Relaxed point defects in GeCdIn3N5 (P2221)

Each is one defect in a periodic cell, named by the atoms that it adds and removes. Nearby atoms may have rearranged, and its site needn't be the most stable one. Unless it was free, the lattice is the bulk crystal's, which may come from another functional.

Ge in place of one In atom (Cd16Ge17In47N80, charge +1), relaxed in r2SCAN:
160
Lattice="0 0 -10.0191 9.8333 0 -5.0096 0 -23.648 0" pbc="T T T"
In 9.832 -13.092 -13.779
In 7.39 -5.605 -13.762
N 6.174 -21.529 -12.845
N 8.731 -9.158 -12.67
N 8.426 -19.338 -12.645
N 6.109 -16.839 -12.515
N 8.589 -14.327 -12.53
N 6.169 -11.769 -12.528
N 6.091 -6.808 -12.549
N 8.95 -0.017 -12.522
N 8.43 -4.322 -12.417
N 6.175 -2.152 -12.206
Cd 7.374 -22.615 -11.271
Cd 4.917 -20.482 -11.273
In 7.375 -18.072 -11.273
In 4.917 -15.557 -11.273
In 7.38 -13.061 -11.277
In 4.916 -10.542 -11.273
In 7.401 -8.004 -11.314
In 4.915 -5.508 -11.272
In 9.82 -5.533 -11.307
Ge 7.377 -3.246 -11.27
Ge 4.915 -1.098 -11.272
In 2.431 -8.005 -11.234
N 3.656 -2.152 -10.337
N 8.578 -2.153 -10.332
N 8.623 -11.774 -10.055
N 6.206 -9.292 -10.067
N 1.401 -4.323 -10.129
N 6.328 -4.33 -10.133
N 3.726 -16.839 -10.031
N 8.636 -16.838 -10.027
N 1.245 -14.326 -10.017
N 6.152 -14.303 -10.015
N 3.664 -11.771 -10.018
N 3.739 -6.81 -9.998
N 8.651 -6.806 -10.024
N 0.883 -0.016 -10.022
N 5.801 -0.02 -10.019
N 1.409 -19.337 -9.902
N 6.324 -19.339 -9.901
N 1.101 -9.159 -9.879
N 3.66 -21.528 -9.7
N 8.576 -21.525 -9.703
Ge -0.001 -22.576 -8.767
Ge 4.918 -22.577 -8.767
Ge 2.459 -20.419 -8.768
Ge 7.376 -20.42 -8.768
In 0.001 -18.137 -8.769
In 4.918 -18.137 -8.768
In 2.46 -15.615 -8.768
In 7.372 -15.602 -8.771
In 4.904 -13.058 -8.771
In 7.387 -10.559 -8.773
In 2.434 -10.535 -8.753
Ge 0 -8.059 -8.77
In 4.963 -8.081 -8.774
In 2.441 -5.606 -8.785
In 7.389 -5.585 -8.767
Cd 0 -3.153 -8.768
Cd 4.903 -3.192 -8.765
Cd 7.371 -1.05 -8.763
Cd 2.459 -1.039 -8.77
N 1.258 -21.527 -7.835
N 6.175 -21.526 -7.834
N 1.068 -6.931 -7.665
N 3.51 -19.337 -7.634
N 8.427 -19.338 -7.635
N 1.192 -16.838 -7.503
N 6.111 -16.835 -7.509
N 3.673 -14.315 -7.525
N 8.595 -14.307 -7.533
N 1.22 -11.81 -7.526
N 6.143 -11.798 -7.521
N 3.689 -9.294 -7.528
N 8.593 -9.296 -7.497
N 6.146 -6.814 -7.499
N 4.035 -0.021 -7.514
N 8.945 -0.014 -7.518
N 3.485 -4.364 -7.403
N 8.443 -4.357 -7.368
N 6.17 -2.172 -7.195
N 1.262 -2.143 -7.195
Cd 2.46 -22.614 -6.264
Cd 7.372 -22.615 -6.261
Cd 0 -20.48 -6.265
Cd 4.917 -20.481 -6.263
In 2.46 -18.07 -6.262
In 7.374 -18.072 -6.265
In 0.002 -15.559 -6.256
In 4.918 -15.555 -6.264
In 9.832 -15.559 -6.272
In 2.458 -13.064 -6.262
In 7.376 -13.063 -6.266
In 4.915 -10.552 -6.262
In 0.015 -10.527 -6.302
In 2.439 -8.043 -6.302
In 4.915 -5.527 -6.264
Ge 2.45 -3.259 -6.269
Ge 7.381 -3.258 -6.256
Ge 0.002 -1.094 -6.257
Ge 4.915 -1.106 -6.263
Ge 9.831 -1.093 -6.268
In 9.818 -10.527 -6.228
In 7.393 -8.042 -6.227
N 3.661 -2.172 -5.331
N 8.57 -2.143 -5.33
N 1.387 -4.358 -5.158
N 6.345 -4.364 -5.124
N 3.725 -16.835 -5.019
N 8.642 -16.839 -5.024
N 1.24 -14.31 -4.995
N 6.162 -14.315 -5.002
N 3.69 -11.801 -5.004
N 8.612 -11.807 -5.002
N 1.238 -9.297 -5.032
N 6.142 -9.292 -5.001
N 3.684 -6.812 -5.028
N 0.888 -0.014 -5.007
N 5.797 -0.022 -5.012
N 1.408 -19.338 -4.893
N 6.324 -19.338 -4.893
N 8.764 -6.931 -4.863
N 3.659 -21.527 -4.692
N 8.575 -21.528 -4.691
Ge -0.001 -22.573 -3.758
Ge 4.915 -22.577 -3.759
Ge 2.458 -20.419 -3.758
Ge 7.374 -20.42 -3.759
In 0.001 -18.138 -3.759
In 4.916 -18.138 -3.758
In 2.464 -15.603 -3.757
In 7.375 -15.616 -3.76
In 4.932 -13.058 -3.755
In 0 -13.048 -3.761
In 2.445 -10.56 -3.755
In 7.397 -10.533 -3.775
In -0.001 -8.082 -3.759
In 4.867 -8.08 -3.754
In 2.442 -5.585 -3.759
Cd -0.001 -3.196 -3.758
Cd 4.928 -3.191 -3.759
Cd 2.462 -1.05 -3.763
Cd 7.373 -1.04 -3.755
N 1.257 -21.525 -2.824
N 3.51 -19.339 -2.625
N 1.197 -16.837 -2.501
N 3.682 -14.304 -2.513
N 1.21 -11.777 -2.474
N 3.627 -9.295 -2.461
N 1.181 -6.807 -2.503
N 4.03 -0.018 -2.507
N 3.503 -4.329 -2.393
N 1.253 -2.152 -2.194
Cd 2.458 -22.613 -1.254
Cd -0.001 -20.48 -1.252
In 2.459 -18.07 -1.255
In 2.454 -13.062 -1.251
Ge 2.454 -3.245 -1.255
In 0.012 -5.534 -1.221

In in place of one N atom (Cd16Ge16In49N79, charge +2), relaxed in r2SCAN:
160
Lattice="0 0 -10.0191 9.8333 0 -5.0096 0 -23.648 0" pbc="T T T"
Ge 9.687 -22.712 -13.797
In 7.415 -15.567 -13.794
Cd 9.797 -3.201 -13.778
Ge 7.418 -20.426 -13.694
N 6.143 -21.523 -12.809
N 8.49 -19.353 -12.606
N 6.144 -16.812 -12.533
N 8.635 -14.317 -12.542
N 6.16 -11.788 -12.524
N 8.595 -9.291 -12.517
N 6.102 -6.794 -12.531
N 8.822 -0.108 -12.526
N 8.405 -4.322 -12.409
N 6.126 -2.177 -12.189
In 4.957 -15.464 -11.353
Cd 7.337 -22.659 -11.256
Cd 4.88 -20.449 -11.265
In 2.471 -18.081 -11.259
In 7.441 -18.013 -11.326
In 2.473 -13.023 -11.267
In 7.415 -13.023 -11.301
In 4.929 -10.535 -11.27
In 7.374 -8.019 -11.275
In 4.9 -5.523 -11.274
In 9.821 -5.521 -11.278
Ge 7.346 -3.277 -11.268
Ge 9.771 -1.134 -11.27
Cd 9.825 -20.526 -11.24
Ge 4.877 -1.161 -11.238
N 3.61 -2.164 -10.307
N 8.537 -2.173 -10.324
N 3.744 -16.771 -10.099
N 8.699 -16.818 -10.054
N 1.369 -4.318 -10.13
N 6.294 -4.326 -10.124
N 1.34 -19.385 -9.953
N 6.311 -19.255 -9.958
N 1.272 -14.312 -10.011
N 6.202 -14.306 -10.038
N 3.717 -11.805 -10.014
N 8.638 -11.799 -10.031
N 1.252 -9.293 -10.024
N 6.168 -9.297 -10.024
N 3.713 -6.791 -10.004
N 8.635 -6.794 -10.009
N 0.81 -0.061 -10.043
N 5.767 -0.035 -10.014
N 3.561 -21.598 -9.804
N 8.482 -21.522 -9.675
Ge 2.195 -20.641 -8.851
In 5.278 -17.605 -8.913
Ge 4.81 -22.638 -8.823
Ge 9.778 -22.576 -8.786
Ge 7.328 -20.346 -8.793
In 0.018 -18.134 -8.774
In 2.494 -15.564 -8.783
In 7.574 -15.417 -8.808
In 4.95 -13.055 -8.779
In 0.026 -13.041 -8.78
In 7.392 -10.551 -8.778
In 2.471 -10.549 -8.774
In -0.001 -8.072 -8.773
In 4.913 -8.076 -8.775
In 9.832 -8.077 -8.774
In 2.439 -5.585 -8.768
In 7.357 -5.6 -8.768
Cd 4.889 -3.22 -8.754
Cd 9.803 -3.233 -8.772
Cd 2.39 -1.09 -8.769
Cd 7.334 -1.117 -8.785
N 5.938 -21.357 -7.896
N 1.077 -21.695 -7.842
In 4.207 -19.693 -7.738
N 8.377 -19.303 -7.65
N 1.266 -16.873 -7.531
N 6.361 -16.57 -7.456
N 3.708 -14.319 -7.53
N 8.726 -14.222 -7.498
N 1.243 -11.803 -7.519
N 6.166 -11.812 -7.522
N 3.679 -9.299 -7.511
N 8.594 -9.298 -7.51
N 1.184 -6.797 -7.523
N 6.095 -6.803 -7.52
N 3.973 -0.007 -7.516
N 8.92 -0.045 -7.547
N 3.485 -4.316 -7.39
N 8.392 -4.322 -7.396
N 1.22 -2.144 -7.186
N 6.138 -2.126 -7.187
Cd 7.428 -22.768 -6.28
Cd 2.403 -22.648 -6.261
Cd 9.735 -20.499 -6.291
In 0.056 -15.526 -6.298
In 2.488 -13.036 -6.281
In 7.421 -13.02 -6.265
In 0.018 -10.53 -6.277
In 4.935 -10.538 -6.282
In 2.46 -8.021 -6.271
In 7.373 -8.024 -6.269
In 4.894 -5.528 -6.266
In 9.81 -5.522 -6.265
Ge 2.428 -3.253 -6.262
Ge 7.329 -3.266 -6.267
Ge 9.793 -1.161 -6.283
Ge 4.864 -1.101 -6.271
In 7.388 -18.016 -6.246
In 4.973 -15.466 -6.24
In 2.454 -17.93 -6.143
Cd 5.365 -20.957 -5.732
N 8.518 -2.151 -5.337
N 3.62 -2.127 -5.327
N 1.389 -4.321 -5.124
N 6.285 -4.318 -5.122
N 5.746 -23.602 -5.032
N 3.788 -16.775 -4.986
N 8.684 -16.832 -5.005
N 1.279 -14.318 -5.021
N 6.206 -14.268 -4.98
N 3.707 -11.791 -5.028
N 8.637 -11.784 -5.004
N 1.25 -9.293 -5.021
N 6.162 -9.299 -5.022
N 3.714 -6.8 -4.996
N 8.627 -6.798 -5
N 0.812 -0.003 -5.031
N 1.426 -19.347 -4.927
N 6.41 -19.292 -4.804
N 8.505 -21.561 -4.7
N 3.597 -21.614 -4.618
In 0.002 -18.116 -3.752
In 0.086 -12.993 -3.78
In 4.937 -13.011 -3.771
In 2.49 -10.524 -3.769
In 7.389 -10.537 -3.764
In 4.922 -8.073 -3.763
In 2.44 -5.596 -3.759
In 7.357 -5.589 -3.763
Cd 4.864 -3.217 -3.762
Cd 2.383 -1.089 -3.786
Cd 7.276 -1.144 -3.77
Ge 2.44 -20.418 -3.744
In 4.932 -18.106 -3.734
In 2.464 -15.558 -3.728
Ge 4.875 -22.656 -3.641
N 1.194 -21.505 -2.847
N 3.502 -19.329 -2.644
N 1.215 -16.853 -2.492
N 3.682 -14.268 -2.535
N 1.273 -11.764 -2.502
N 3.689 -9.286 -2.491
N 1.178 -6.798 -2.511
N 3.979 -0.098 -2.472
N 3.482 -4.325 -2.381
N 1.232 -2.164 -2.199
Cd 2.349 -22.705 -1.331
In 0.017 -10.527 -1.259
In 2.458 -8.017 -1.254
In 0.036 -15.537 -1.244
Ge 2.427 -3.269 -1.247

In in place of one N atom (Cd16Ge16In49N79, charge +4), loosely relaxed in r2SCAN:
160
Lattice="0 0 -10.0191 9.8333 0 -5.0096 0 -23.648 0" pbc="T T T"
In 7.375 -15.605 -13.756
In 9.83 -13.071 -13.775
Cd 7.393 -0.998 -13.77
Ge 9.274 -21.544 -13.121
N 6.107 -21.529 -12.843
N 8.498 -19.668 -12.659
N 9.005 -23.439 -12.581
N 6.119 -6.831 -12.568
N 6.165 -16.917 -12.484
N 8.593 -14.342 -12.53
N 6.146 -11.827 -12.535
N 8.6 -9.327 -12.54
N 8.445 -4.328 -12.445
N 6.214 -2.122 -12.251
In 4.941 -15.566 -11.261
In 9.829 -15.548 -11.271
In 2.464 -13.08 -11.272
In 7.377 -13.061 -11.28
In 4.915 -10.572 -11.289
In 9.832 -10.578 -11.284
In 7.375 -8.075 -11.297
In 4.931 -5.572 -11.317
In 9.828 -5.587 -11.319
Ge 7.4 -3.257 -11.329
Ge 4.933 -1.139 -11.308
Cd 7.217 -22.568 -11.185
Cd 4.897 -20.43 -11.228
In 7.402 -18.125 -11.24
In 2.446 -18.02 -11.24
Ge 9.809 -0.996 -11.243
N 3.718 -2.256 -10.422
N 8.563 -2.081 -10.392
N 6.386 -4.358 -10.203
N 1.403 -4.336 -10.165
N 1.251 -9.322 -10.053
N 8.649 -16.883 -10.04
N 3.729 -16.846 -10.015
N 1.243 -14.337 -9.997
N 6.168 -14.338 -10.021
N 3.699 -11.834 -10.033
N 8.61 -11.83 -10.024
N 6.159 -9.323 -10.041
N 3.734 -6.806 -10.037
N 8.658 -6.837 -10.039
N 5.741 -0.052 -9.995
N 6.324 -19.373 -9.882
N 1.386 -19.35 -9.901
N 3.622 -21.559 -9.68
N 8.53 -21.583 -9.641
In 0.81 -23.61 -9.122
Cd 9.79 -3.266 -8.859
Ge 2.476 -20.363 -8.788
In 0.01 -18.127 -8.76
In 4.924 -18.096 -8.762
In 2.456 -15.594 -8.76
In 7.376 -15.591 -8.781
In 4.915 -13.082 -8.776
In 9.823 -13.078 -8.766
In 2.461 -10.586 -8.786
In 7.37 -10.585 -8.777
In 0 -8.117 -8.798
In 4.917 -8.107 -8.789
In 2.462 -5.626 -8.796
In 7.407 -5.65 -8.794
Cd 5.083 -3.364 -8.78
Cd 0.011 -3.281 -8.783
Cd 7.347 -1.093 -8.786
Ge 4.904 -22.582 -8.742
Ge 7.347 -20.414 -8.71
In 9.828 -18.041 -8.685
Cd 2.973 -1.499 -8.602
N 1.284 -21.582 -7.912
N 6.155 -21.543 -7.803
N 3.5 -19.328 -7.634
N 8.414 -19.336 -7.616
N 1.206 -6.826 -7.559
N 6.103 -6.795 -7.55
N 1.176 -16.869 -7.498
N 6.107 -16.83 -7.516
N 8.591 -14.357 -7.516
N 3.671 -14.339 -7.524
N 1.229 -11.827 -7.524
N 6.143 -11.84 -7.523
N 3.684 -9.329 -7.531
N 8.59 -9.323 -7.522
N 3.486 -4.258 -7.457
N 8.953 -0.04 -7.492
N 4.043 -23.632 -7.447
N 8.426 -4.306 -7.424
N 1.219 -2.011 -7.259
N 6.184 -2.134 -7.191
Ge 9.784 -1.291 -6.426
Cd 7.354 -22.679 -6.269
Cd 4.856 -20.474 -6.277
Cd 9.816 -20.431 -6.26
In 2.484 -18.008 -6.26
In 7.353 -18.017 -6.273
In 4.921 -15.527 -6.262
In 2.454 -13.068 -6.266
In 7.373 -13.074 -6.265
In 4.915 -10.584 -6.277
In 2.46 -8.077 -6.291
In 7.367 -8.059 -6.285
In 9.827 -5.564 -6.294
In 4.898 -5.541 -6.291
Ge 7.356 -3.289 -6.269
Ge 2.434 -3.242 -6.274
Cd 2.474 -22.604 -6.219
In 9.817 -15.537 -6.218
Ge 4.939 -1.113 -6.223
Cd 0.075 -20.359 -5.818
N 3.641 -2.142 -5.348
N 8.57 -2.147 -5.315
N 1.38 -4.312 -5.187
N 6.31 -4.333 -5.14
N 0.89 -23.616 -4.991
N 8.628 -16.891 -4.984
N 3.703 -16.795 -5.012
N 6.173 -14.352 -4.991
N 1.227 -14.334 -5.008
N 3.7 -11.842 -5.015
N 8.612 -11.834 -5.021
N 1.253 -9.334 -5.035
N 6.157 -9.324 -5.041
N 3.716 -6.809 -5.043
N 8.641 -6.816 -5.029
N 5.799 -0.014 -4.986
N 6.174 -19.228 -4.931
N 1.501 -19.236 -4.768
N 3.641 -21.517 -4.659
N 8.435 -21.422 -4.736
Ge 7.108 -20.357 -3.871
Ge 4.876 -22.601 -3.757
In 4.924 -13.084 -3.756
In 2.463 -10.594 -3.768
In 7.373 -10.582 -3.777
In 0.008 -8.129 -3.777
In 4.911 -8.109 -3.792
In 2.446 -5.624 -3.809
In 7.375 -5.629 -3.783
Cd 4.926 -3.225 -3.773
Cd 2.467 -1.093 -3.786
Ge 0.005 -22.594 -3.711
Ge 2.495 -20.399 -3.681
In 4.831 -18.036 -3.714
In 2.438 -15.561 -3.743
N 1.252 -21.535 -2.777
N 3.515 -19.332 -2.55
N 1.192 -6.809 -2.55
N 3.699 -14.355 -2.5
N 1.23 -11.842 -2.511
N 3.677 -9.318 -2.521
N 4.019 -0.054 -2.512
N 1.197 -16.809 -2.448
N 3.522 -4.357 -2.448
N 1.286 -2.21 -2.259
Cd 2.548 -22.575 -1.307
In 0.001 -10.579 -1.267
In 2.461 -8.054 -1.28
Ge 2.471 -3.34 -1.301

In in place of one N atom (Cd16Ge16In49N79, charge -2), loosely relaxed in r2SCAN:
160
Lattice="0 0 -10.0191 9.8333 0 -5.0096 0 -23.648 0" pbc="T T T"
Ge 9.829 -22.581 -13.773
Ge 7.37 -20.454 -13.77
In 9.823 -18.182 -13.77
In 7.376 -15.652 -13.752
In 9.779 -7.971 -13.768
Cd 7.371 -1.041 -13.772
N 6.17 -21.549 -12.833
N 6.301 -11.821 -12.707
N 8.42 -19.39 -12.635
N 6.106 -16.906 -12.506
N 8.584 -14.365 -12.526
N 8.583 -9.249 -12.512
N 6.119 -6.736 -12.543
N 8.944 -0.007 -12.52
N 8.423 -4.261 -12.407
N 6.169 -2.112 -12.202
In 5.191 -10.348 -11.566
Cd 7.372 -22.624 -11.268
Cd 4.916 -20.505 -11.26
Cd 9.825 -20.508 -11.272
In 2.453 -18.097 -11.265
In 7.373 -18.112 -11.271
In 4.91 -15.596 -11.28
In 9.819 -15.599 -11.285
In 7.336 -13.081 -11.292
In 2.481 -8.049 -11.262
In 7.433 -7.904 -11.267
In 4.909 -5.5 -11.261
Ge 2.455 -3.21 -11.256
Ge 7.365 -3.212 -11.266
Ge 4.91 -1.078 -11.269
Ge 9.828 -1.082 -11.268
In 9.69 -10.517 -11.145
N 3.649 -2.101 -10.327
N 8.566 -2.113 -10.332
N 1.403 -4.281 -10.127
N 6.317 -4.284 -10.134
N 3.718 -16.88 -10.026
N 8.677 -16.936 -10.044
N 1.162 -14.454 -9.999
N 6.23 -14.457 -10.017
N 8.49 -11.839 -9.966
In 3.694 -11.699 -10.008
N 1.16 -9.208 -10
N 6.256 -9.185 -10.032
N 3.72 -6.781 -10.003
N 8.693 -6.711 -9.981
N 0.882 -0.005 -10.016
N 5.797 -0.003 -10.018
N 1.401 -19.376 -9.903
N 6.317 -19.374 -9.897
N 3.65 -21.551 -9.704
N 8.567 -21.544 -9.698
Ge 4.91 -22.579 -8.766
Ge 9.828 -22.578 -8.764
Ge 2.453 -20.446 -8.774
Ge 7.365 -20.445 -8.765
In 4.909 -18.16 -8.768
In 2.448 -15.655 -8.751
In 7.43 -15.726 -8.766
In 9.76 -13.115 -8.808
In 4.888 -8.098 -8.764
In 2.458 -5.565 -8.767
In 7.366 -5.554 -8.759
Cd 0.004 -3.153 -8.768
Cd 4.917 -3.151 -8.773
Cd 9.824 -3.152 -8.757
Cd 2.453 -1.031 -8.757
Cd 7.372 -1.031 -8.767
In 0.028 -13.092 -8.736
In 7.305 -10.56 -8.728
In 9.82 -8.05 -8.725
In 5.078 -13.381 -8.543
In 2.192 -10.37 -8.434
N 1.257 -21.544 -7.832
N 6.168 -21.545 -7.83
N 3.509 -19.385 -7.644
N 8.418 -19.389 -7.625
N 1.178 -16.907 -7.502
N 6.112 -16.905 -7.496
N 8.579 -14.392 -7.517
N 8.588 -9.311 -7.497
N 6.093 -6.77 -7.539
N 1.172 -6.728 -7.503
N 4.027 0 -7.509
N 8.944 -0.005 -7.511
N 3.639 -14.477 -7.388
N 6.156 -11.858 -7.434
N 3.651 -9.169 -7.354
N 3.501 -4.263 -7.416
N 8.422 -4.276 -7.396
N 1.048 -11.83 -7.313
N 1.256 -2.112 -7.192
N 6.176 -2.105 -7.202
Cd 2.453 -22.619 -6.257
Cd 7.372 -22.618 -6.262
Cd 4.903 -20.503 -6.263
Cd 9.831 -20.502 -6.256
In 2.444 -18.129 -6.28
In 7.354 -18.138 -6.252
In 9.768 -15.667 -6.259
In 7.38 -7.997 -6.29
In 4.917 -5.461 -6.294
Ge 2.463 -3.208 -6.26
Ge 7.373 -3.207 -6.265
Ge 4.918 -1.076 -6.261
Ge 9.831 -1.078 -6.258
In 4.938 -15.669 -6.174
In 2.432 -13.085 -6.234
In 7.434 -13.105 -6.206
In 4.892 -10.555 -6.248
In 2.412 -7.917 -6.161
In 0.01 -5.427 -6.246
N 3.658 -2.105 -5.327
N 8.57 -2.11 -5.325
N 1.419 -4.253 -5.104
N 6.305 -4.255 -5.137
N 3.724 -16.98 -5.015
N 8.598 -16.931 -4.998
N 1.209 -14.384 -4.994
N 6.179 -14.379 -4.994
N 3.687 -11.836 -5.004
N 8.716 -11.84 -5.049
N 1.207 -9.279 -4.984
N 6.185 -9.281 -5.044
N 3.726 -6.667 -4.991
N 8.596 -6.721 -5.014
N 0.88 -0.004 -5.007
N 5.804 -0.004 -5.008
N 1.41 -19.4 -4.897
N 6.308 -19.403 -4.883
N 3.655 -21.548 -4.686
N 8.571 -21.547 -4.689
In 7.503 -10.528 -3.873
Ge 4.915 -22.582 -3.754
In 0.005 -18.212 -3.759
In 2.423 -15.729 -3.83
In 4.929 -13.088 -3.767
In 2.469 -10.564 -3.762
In 4.954 -7.98 -3.846
In 7.358 -5.508 -3.765
Cd 4.902 -3.159 -3.752
Cd 2.452 -1.04 -3.756
Ge 2.458 -20.45 -3.75
In 4.919 -18.203 -3.727
In 2.447 -5.533 -3.717
N 1.253 -21.545 -2.818
N 3.498 -19.391 -2.599
N 3.692 -14.48 -2.641
N 1.196 -11.857 -2.575
N 3.691 -9.184 -2.631
N 1.171 -16.913 -2.496
N 1.201 -6.772 -2.485
N 4.025 -0.008 -2.506
N 3.514 -4.27 -2.363
N 1.259 -2.112 -2.179
In 2.298 -13.36 -1.46
Cd 2.453 -22.626 -1.254
In 0.064 -10.555 -1.274
In 0 -5.482 -1.252

In in place of one N atom (Cd16Ge16In49N79, charge +3, atomic moments summing to 0.7 μB), loosely relaxed in r2SCAN:
160
Lattice="0 0 -10.0191 9.8333 0 -5.0096 0 -23.648 0" pbc="T T T"
Ge 9.692 -22.708 -13.785
In 9.815 -18.11 -13.772
In 9.832 -8.074 -13.777
Cd 9.799 -3.213 -13.768
Ge 7.409 -20.428 -13.71
N 6.155 -21.534 -12.824
N 8.46 -19.352 -12.597
N 6.128 -16.816 -12.529
N 8.634 -14.329 -12.538
N 6.157 -11.797 -12.522
N 8.591 -9.292 -12.514
N 6.1 -6.794 -12.526
N 8.842 -0.101 -12.515
N 8.405 -4.32 -12.399
N 6.131 -2.17 -12.18
In 4.939 -15.429 -11.392
Cd 7.341 -22.674 -11.258
Cd 4.895 -20.459 -11.333
In 7.402 -18.023 -11.313
In 7.412 -13.028 -11.299
In 4.927 -10.535 -11.269
In 2.458 -8.019 -11.269
In 7.372 -8.019 -11.27
In 4.9 -5.526 -11.266
In 9.82 -5.526 -11.269
Ge 7.347 -3.278 -11.256
Ge 9.78 -1.141 -11.256
Cd 9.807 -20.512 -11.23
Ge 4.878 -1.163 -11.235
N 3.614 -2.16 -10.3
N 8.538 -2.168 -10.314
N 8.675 -16.838 -10.058
N 3.707 -16.742 -10.131
N 1.372 -4.316 -10.121
N 6.295 -4.326 -10.116
N 1.307 -19.356 -9.971
N 1.26 -14.303 -10.019
N 6.19 -14.329 -10.036
N 3.712 -11.812 -10.021
N 8.631 -11.804 -10.032
N 1.249 -9.296 -10.022
N 6.165 -9.298 -10.022
N 3.712 -6.792 -9.999
N 8.632 -6.795 -10.002
N 0.84 -0.032 -10.028
N 5.773 -0.036 -10.01
N 6.24 -19.285 -9.88
N 3.63 -21.481 -9.673
N 8.504 -21.536 -9.682
In 5.275 -17.446 -8.972
Ge 2.098 -20.611 -8.887
Ge 4.853 -22.688 -8.774
Ge 9.791 -22.59 -8.768
Ge 7.375 -20.374 -8.779
In 2.463 -15.544 -8.779
In 7.589 -15.408 -8.808
In 4.943 -13.053 -8.782
In 0.015 -13.035 -8.778
In 7.389 -10.551 -8.778
In 2.469 -10.55 -8.775
In 4.915 -8.075 -8.771
In 9.83 -8.077 -8.769
In 2.441 -5.588 -8.76
In 7.36 -5.6 -8.759
Cd 9.812 -3.236 -8.757
Cd 2.392 -1.118 -8.755
Cd 7.354 -1.127 -8.761
Cd 4.893 -3.229 -8.745
In 4.406 -19.791 -8.119
N 6.017 -21.419 -7.862
N 1.093 -21.675 -7.814
N 8.399 -19.299 -7.66
N 1.271 -16.896 -7.536
N 3.702 -14.324 -7.535
N 8.719 -14.221 -7.498
N 1.235 -11.804 -7.521
N 6.159 -11.815 -7.526
N 3.675 -9.298 -7.513
N 8.589 -9.3 -7.509
N 1.182 -6.797 -7.519
N 6.096 -6.801 -7.514
N 3.975 -0.024 -7.492
N 8.915 -0.019 -7.515
N 6.346 -16.583 -7.444
N 3.487 -4.316 -7.381
N 8.401 -4.319 -7.387
N 1.224 -2.147 -7.173
N 6.145 -2.131 -7.179
Cd 7.381 -22.738 -6.258
Cd 9.715 -20.524 -6.305
In 7.408 -18.015 -6.253
In 0.054 -15.547 -6.303
In 2.478 -13.032 -6.285
In 7.413 -13.012 -6.264
In 0.013 -10.528 -6.276
In 4.931 -10.534 -6.285
In 2.459 -8.021 -6.269
In 7.372 -8.025 -6.264
In 4.9 -5.528 -6.257
In 9.815 -5.528 -6.257
Ge 7.344 -3.264 -6.256
Ge 9.801 -1.141 -6.269
Cd 2.405 -22.679 -6.242
In 2.499 -18.023 -6.228
In 4.957 -15.452 -6.23
Ge 2.429 -3.263 -6.248
Ge 4.873 -1.127 -6.247
Cd 5.232 -20.813 -5.773
N 3.62 -2.138 -5.308
N 8.535 -2.141 -5.326
N 1.386 -4.324 -5.113
N 6.295 -4.314 -5.114
N 5.751 -23.635 -5.012
N 3.776 -16.82 -5.038
N 8.676 -16.82 -5.014
N 1.265 -14.327 -5.034
N 6.199 -14.27 -4.979
N 3.697 -11.788 -5.036
N 8.629 -11.785 -5.004
N 1.245 -9.292 -5.022
N 6.158 -9.301 -5.021
N 3.714 -6.799 -4.992
N 8.628 -6.799 -4.994
N 0.821 -0.013 -5.012
N 1.439 -19.36 -4.943
N 6.413 -19.28 -4.816
N 8.519 -21.556 -4.69
N 3.594 -21.619 -4.618
In 0.021 -18.115 -3.779
In 2.46 -15.575 -3.773
In 7.409 -15.56 -3.774
In 0.085 -12.991 -3.787
In 4.93 -12.996 -3.781
In 2.486 -10.519 -3.771
In 7.384 -10.535 -3.761
In 4.921 -8.073 -3.759
In 2.442 -5.601 -3.75
In 7.361 -5.593 -3.755
Cd 7.29 -1.157 -3.759
Cd 2.403 -1.097 -3.762
Ge 4.885 -22.657 -3.664
Ge 2.435 -20.426 -3.747
In 4.927 -18.093 -3.746
Cd 4.874 -3.235 -3.749
N 1.207 -21.509 -2.83
N 3.499 -19.331 -2.65
N 3.658 -14.268 -2.573
N 1.208 -16.848 -2.512
N 1.265 -11.764 -2.507
N 3.688 -9.289 -2.49
N 1.179 -6.801 -2.505
N 3.481 -4.323 -2.373
N 3.986 -0.057 -2.444
N 1.236 -2.149 -2.184
Cd 2.38 -22.687 -1.298
In 2.461 -18.067 -1.27
In 0.04 -15.529 -1.253
In 2.465 -13.019 -1.26
In 0.012 -10.525 -1.258
Ge 2.427 -3.268 -1.239
